Relaxed structures from a DFT study of these cases:
- Pt in place of one Si atom in the top plane of the Si/Ti-terminated C54-TiSi2(131) surface; axes a < b < c
- Pt in place of one Si atom 0.5 Å below the Si/Ti-terminated C54-TiSi2(131) surface; axes a < b < c
- Pt in place of one Si atom 2.8 Å below the Si/Ti-terminated C54-TiSi2(131) surface; axes a < b < c
- Pt in place of one Si atom 4.6 Å below the Si/Ti-terminated C54-TiSi2(131) surface; axes a < b < c

They can include metastable forms, forms that only their symmetry keeps from distorting, and reference structures, such as a clean host or a free molecule. Many lattices were held, and may come from another functional. Learned potentials proposed many of the starting structures, and made any amorphous part.

A slab (1 Pt, 39 Si and 20 Ti atoms), relaxed in rev-vdW-DF2 with the first 18 atoms held:
60
Lattice="8.3057 0 0 -4.139 8.8658 0 0 0 23.3" pbc="T T F"
Si -1.577 3.965 5.5
Si 1.216 3.954 5.54
Ti 3.972 3.96 5.52
Ti -2.25 8.393 5.52
Si 0.507 8.398 5.5
Si 3.299 8.387 5.54
Si 0.493 1.588 6.075
Si 3.285 1.577 6.115
Ti 6.042 1.582 6.095
Ti -0.18 6.015 6.095
Si 2.576 6.021 6.075
Si 5.368 6.01 6.115
Ti -0.194 3.316 7.821
Si 2.562 3.321 7.801
Si 5.355 3.31 7.841
Si -0.868 7.743 7.841
Ti 1.889 7.749 7.821
Si 4.646 7.754 7.801
Si 4.608 0.958 8.325
Si -1.615 5.391 8.319
Ti 1.864 0.94 8.362
Si 7.419 0.933 8.388
Si 1.2 5.364 8.38
Ti 3.944 5.375 8.366
Si 1.184 2.658 10.133
Ti 3.945 2.675 10.108
Si 6.703 2.669 10.089
Ti -2.27 7.108 10.104
Si 0.489 7.104 10.092
Si 3.271 7.096 10.141
Si 0.471 0.293 10.681
Si 3.256 0.295 10.688
Ti 6.011 0.297 10.685
Ti -0.216 4.725 10.673
Si 2.539 4.742 10.673
Si 5.326 4.74 10.678
Ti -0.228 2.029 12.402
Si 2.519 2.04 12.384
Si 5.335 2.03 12.422
Si -0.884 6.44 12.418
Si 4.629 6.493 12.398
Ti 1.874 6.474 12.462
Si -1.633 4.069 12.938
Si 0.463 8.53 12.931
Ti 3.921 4.105 12.965
Si 1.184 4.065 13.05
Ti -2.249 8.525 13.051
Si 3.327 8.509 13.109
Ti -2.296 5.811 14.626
Si 0.333 5.921 14.638
Si 1.106 1.439 14.712
Ti 3.899 1.405 14.665
Si 6.574 1.473 14.654
Si 3.316 5.871 14.734
Ti -0.298 3.492 15.225
Si 2.508 3.55 15.218
Ti 1.797 7.921 15.237
Si 5.225 3.515 15.28
Si -3.622 7.938 15.415
Pt -0.943 7.933 15.548

A slab (1 Pt, 39 Si and 20 Ti atoms), relaxed in rev-vdW-DF2 with the first 18 atoms held:
60
Lattice="8.3057 0 0 -4.139 8.8658 0 0 0 23.3" pbc="T T F"
Si -1.577 3.965 5.5
Si 1.216 3.954 5.54
Ti 3.972 3.96 5.52
Ti -2.25 8.393 5.52
Si 0.507 8.398 5.5
Si 3.299 8.387 5.54
Si 0.493 1.588 6.075
Si 3.285 1.577 6.115
Ti 6.042 1.582 6.095
Ti -0.18 6.015 6.095
Si 2.576 6.021 6.075
Si 5.368 6.01 6.115
Ti -0.194 3.316 7.821
Si 2.562 3.321 7.801
Si 5.355 3.31 7.841
Si -0.868 7.743 7.841
Ti 1.889 7.749 7.821
Si 4.646 7.754 7.801
Si 4.612 0.958 8.323
Si -1.614 5.392 8.322
Ti 1.863 0.939 8.372
Si 7.425 0.93 8.389
Si 1.198 5.366 8.378
Ti 3.945 5.374 8.367
Si 1.184 2.661 10.134
Ti 3.952 2.679 10.108
Si 6.707 2.665 10.098
Ti -2.268 7.11 10.108
Si 0.489 7.103 10.087
Si 3.272 7.091 10.139
Si 0.458 0.301 10.667
Si 3.273 0.296 10.675
Ti 6.019 0.286 10.7
Ti -0.214 4.727 10.682
Si 2.541 4.74 10.663
Si 5.338 4.738 10.69
Si 2.557 2.031 12.381
Si 5.353 2.017 12.446
Si -0.887 6.447 12.43
Ti 1.854 6.462 12.436
Si 4.623 6.496 12.397
Ti -0.205 1.995 12.462
Ti 3.935 4.1 12.933
Si 0.462 8.528 12.935
Si -1.628 4.076 12.952
Si 1.194 4.051 13.026
Ti -2.261 8.533 12.972
Si 3.306 8.476 13.15
Si 0.345 5.812 14.588
Ti 3.929 1.387 14.671
Si 1.21 1.502 14.731
Si 3.271 5.831 14.659
Ti -2.303 5.885 14.668
Si 6.617 1.394 14.761
Ti -0.288 3.451 15.241
Si 2.575 3.531 15.238
Si 5.245 3.531 15.238
Ti 1.69 7.853 15.24
Pt -1.888 8.325 15.545
Si 4.159 7.659 15.897

A slab (1 Pt, 39 Si and 20 Ti atoms), relaxed in rev-vdW-DF2 with the first 18 atoms held:
60
Lattice="8.3057 0 0 -4.139 8.8658 0 0 0 23.3" pbc="T T F"
Si -1.577 3.965 5.5
Si 1.216 3.954 5.54
Ti 3.972 3.96 5.52
Ti -2.25 8.393 5.52
Si 0.507 8.398 5.5
Si 3.299 8.387 5.54
Si 0.493 1.588 6.075
Si 3.285 1.577 6.115
Ti 6.042 1.582 6.095
Ti -0.18 6.015 6.095
Si 2.576 6.021 6.075
Si 5.368 6.01 6.115
Ti -0.194 3.316 7.821
Si 2.562 3.321 7.801
Si 5.355 3.31 7.841
Si -0.868 7.743 7.841
Ti 1.889 7.749 7.821
Si 4.646 7.754 7.801
Si 4.61 0.956 8.324
Si -1.613 5.393 8.325
Ti 1.863 0.942 8.363
Si 7.422 0.931 8.386
Si 1.199 5.365 8.381
Ti 3.949 5.374 8.362
Si 1.192 2.666 10.135
Ti 3.95 2.673 10.11
Si 6.716 2.665 10.105
Ti -2.277 7.111 10.112
Si 0.484 7.103 10.089
Si 3.266 7.098 10.125
Si 0.453 0.314 10.668
Si 3.263 0.297 10.68
Ti 6.012 0.291 10.68
Ti -0.209 4.727 10.675
Si 2.553 4.74 10.664
Si 5.338 4.732 10.678
Si 5.36 2.007 12.439
Si 2.545 2.056 12.389
Si -0.9 6.446 12.43
Ti 1.863 6.474 12.426
Si 4.624 6.465 12.391
Ti -0.176 2.018 12.483
Si -1.629 4.053 12.931
Si 0.431 8.52 12.944
Si 1.193 4.099 13.015
Ti 3.945 4.09 13.001
Ti -2.291 8.547 12.951
Si 3.269 8.49 13.022
Si 0.322 5.914 14.599
Ti 3.9 1.372 14.658
Ti -2.294 5.76 14.658
Si 6.719 1.368 14.759
Si 3.222 5.786 14.753
Pt 1.135 1.302 15.177
Si 2.444 3.425 15.155
Ti -0.277 3.506 15.2
Ti 1.788 7.871 15.222
Si 4.598 7.857 15.155
Si 5.315 3.42 15.28
Si -1.157 8.003 15.355

A slab (1 Pt, 39 Si and 20 Ti atoms), relaxed in rev-vdW-DF2 with the first 18 atoms held:
60
Lattice="8.3057 0 0 -4.139 8.8658 0 0 0 23.3" pbc="T T F"
Si -1.577 3.965 5.5
Si 1.216 3.954 5.54
Ti 3.972 3.96 5.52
Ti -2.25 8.393 5.52
Si 0.507 8.398 5.5
Si 3.299 8.387 5.54
Si 0.493 1.588 6.075
Si 3.285 1.577 6.115
Ti 6.042 1.582 6.095
Ti -0.18 6.015 6.095
Si 2.576 6.021 6.075
Si 5.368 6.01 6.115
Ti -0.194 3.316 7.821
Si 2.562 3.321 7.801
Si 5.355 3.31 7.841
Si -0.868 7.743 7.841
Ti 1.889 7.749 7.821
Si 4.646 7.754 7.801
Si 4.61 0.959 8.328
Si -1.618 5.386 8.323
Ti 1.861 0.946 8.355
Si 7.422 0.94 8.397
Si 1.2 5.362 8.375
Ti 3.945 5.371 8.355
Si 1.186 2.667 10.131
Ti 3.954 2.68 10.104
Si 6.67 2.677 10.145
Ti -2.268 7.111 10.102
Si 0.487 7.083 10.091
Si 3.287 7.075 10.126
Si 0.464 0.315 10.654
Si 3.257 0.29 10.683
Ti 6.027 0.252 10.667
Ti -0.212 4.725 10.69
Si 2.558 4.732 10.684
Si 5.342 4.744 10.695
Ti -0.195 2.045 12.43
Si 2.629 2.052 12.365
Ti 1.882 6.461 12.442
Si 4.649 6.51 12.387
Pt 5.361 2.062 12.507
Si -0.875 6.466 12.453
Si 0.456 8.522 12.933
Si -1.619 4.14 12.98
Si 3.302 8.495 13.046
Ti -2.286 8.557 12.958
Si 1.22 4.071 13.076
Ti 3.894 4.208 13.061
Si 6.6 1.461 14.642
Si 1.225 1.434 14.687
Ti 3.934 1.442 14.667
Ti -2.286 5.893 14.669
Si 0.368 5.908 14.681
Si 3.274 5.937 14.765
Ti -0.239 3.475 15.241
Si 5.358 3.545 15.233
Ti 1.805 7.935 15.241
Si 2.461 3.534 15.287
Si -3.675 7.991 15.278
Si -0.957 7.987 15.259

A slab (1 Pt, 39 Si and 20 Ti atoms), relaxed in rev-vdW-DF2 with the first 18 atoms held:
60
Lattice="8.3057 0 0 -4.139 8.8658 0 0 0 23.3" pbc="T T F"
Si -1.577 3.965 5.5
Si 1.216 3.954 5.54
Ti 3.972 3.96 5.52
Ti -2.25 8.393 5.52
Si 0.507 8.398 5.5
Si 3.299 8.387 5.54
Si 0.493 1.588 6.075
Si 3.285 1.577 6.115
Ti 6.042 1.582 6.095
Ti -0.18 6.015 6.095
Si 2.576 6.021 6.075
Si 5.368 6.01 6.115
Ti -0.194 3.316 7.821
Si 2.562 3.321 7.801
Si 5.355 3.31 7.841
Si -0.868 7.743 7.841
Ti 1.889 7.749 7.821
Si 4.646 7.754 7.801
Si 4.617 0.947 8.319
Ti 1.87 0.941 8.4
Si 7.416 0.932 8.403
Si -1.65 5.363 8.38
Si 1.187 5.371 8.391
Ti 3.941 5.379 8.36
Ti 3.934 2.646 10.092
Si 1.188 2.702 10.15
Si 6.688 2.676 10.111
Si 0.474 7.121 10.093
Si 3.254 7.129 10.134
Ti -2.273 7.202 10.108
Si 3.269 0.318 10.737
Ti 5.999 0.303 10.711
Si 0.444 0.355 10.706
Ti -0.213 4.748 10.704
Si 2.633 4.784 10.7
Pt 5.358 4.765 10.763
Si 2.535 2.091 12.403
Si 4.628 6.533 12.426
Si 5.348 2.032 12.482
Ti -0.212 2.07 12.485
Si -0.906 6.491 12.479
Ti 1.86 6.504 12.458
Si -1.673 4.117 12.933
Ti 3.922 4.136 13.037
Si 0.438 8.549 12.984
Ti -2.296 8.598 13.002
Si 1.194 4.109 13.078
Si 3.277 8.54 13.089
Ti 3.929 1.429 14.7
Si 6.577 1.462 14.712
Ti -2.29 5.851 14.684
Si 0.352 5.906 14.7
Si 1.206 1.442 14.764
Si 3.284 5.892 14.754
Ti -0.277 3.487 15.265
Si 2.512 3.529 15.276
Si 5.265 3.536 15.315
Ti 1.802 7.914 15.262
Si -3.682 7.968 15.282
Si -0.983 7.974 15.304
